Relaxed crystal structures

TiTa8 (I4/mmm), relaxed in r2SCAN:
{"group": "I4/mmm", "cell": {"a": 9.873, "c": 3.312}, "sites": [["Ti", "2a", 0, 0, 0], ["Ta", "8h", 0.3328, 0.3328, 0], ["Ta", "8i", 0.3325, 0, 0]]}

TiTa4 (C2/m), relaxed in r2SCAN:
{"group": "C2/m", "cell": {"a": 13.64, "b": 4.657, "c": 2.838, "beta": 97.93}, "sites": [["Ti", "2a", 0, 0, 0], ["Ta", "4i", 0.2002, 0, 0.7969], ["Ta", "4i", 0.4002, 0, 0.5891]]}
